Computed properties of Mg2Ga2O2Se3 (P-3m1)

Mg2Ga2O2Se3 was derived from Mg2Ga2S2Se3 (P-3m1; itself a constructed crystal) by replacing S by O.

How was it computed?
Structure relaxed by r2SCAN+D3(BJ) in the program VASP. Relaxed separately: the hybrid HSE06+D3(BJ) (VASP), rev-vdW-DF2 (VASP) and the machine-learned potential SevenNet-l3i5+D3(BJ).

Computing times, on virtual CPUs of a shared Intel Xeon server
Method | k-points | One run
r2SCAN+D3(BJ) (VASP) | 7×7×2 | 2.9 min on 1 CPU
rev-vdW-DF2 (VASP) | 7×7×2 | 2 min on 1 CPU
HSE06+D3(BJ) (VASP) | 4×4×1 | 1.8 min on 16 CPUs
SevenNet-l3i5+D3(BJ) | n/a | under 1 s on 1 CPU
One run is the wall time to compute the 9-atom cell from scratch, at fixed geometry with those k-points, plus any analysis of its bands, orbitals and charges, which differs between methods. Semilocal runs correct the energies, forces and stresses of HSE06+D3(BJ) (VASP) for a coarse k-mesh, and a single run's time leaves them out.

HSE06+D3(BJ) (VASP): In tests on layered crystals, this functional made a layer's own lattice about 1% too small, and put the layers about 3% too close. The HSE06+D3(BJ) k-mesh is coarse, which can put its gap about 0.1 eV off.

Where are the atoms?
The crystal is trigonal, P-3m1 (No. 164), with a = 3.629 Å, c = 14.444 Å. Its sites are Mg 2d (1/3, 2/3, 0.1114); O 2d (2/3, 1/3, 0.1773); Ga 2d (2/3, 1/3, 0.3013); Se 1a (0, 0, 0), 2d (1/3, 2/3, 0.3834). Mg has 3 O at 2.30 and 3 Se at 2.64 Å; Ga has 1 O at 1.79 and 3 Se at 2.41 Å.

What does the calculation predict?
Property | r2SCAN+D3(BJ) | HSE06+D3(BJ) | rev-vdW-DF2 | SevenNet-l3i5+D3(BJ)
Band gap (eV) | 0.60 | 1.07 | 0.00 | n/a
Formation energy (eV/atom) | −1.527 | −1.483 | −1.410 | −1.362
Volume per atom (Å³) | 18.30 | 17.63 | 18.65 | 18.35
Bulk modulus (GPa) | n/a | n/a | 41 | 38
Harmonic-mean electron mass (m_e) | 0.209 | 0.218 | n/a | n/a
Harmonic-mean hole mass (m_e) | 0.46 | 0.42 | n/a | n/a

In r2SCAN+D3(BJ) the gap is direct; the valence edge is mainly Se p.

What is known of its stability?
At 0 K, r2SCAN+D3(BJ) finds almost no stiffness against one strain, though rev-vdW-DF2 finds no imaginary vibration at the zone centre.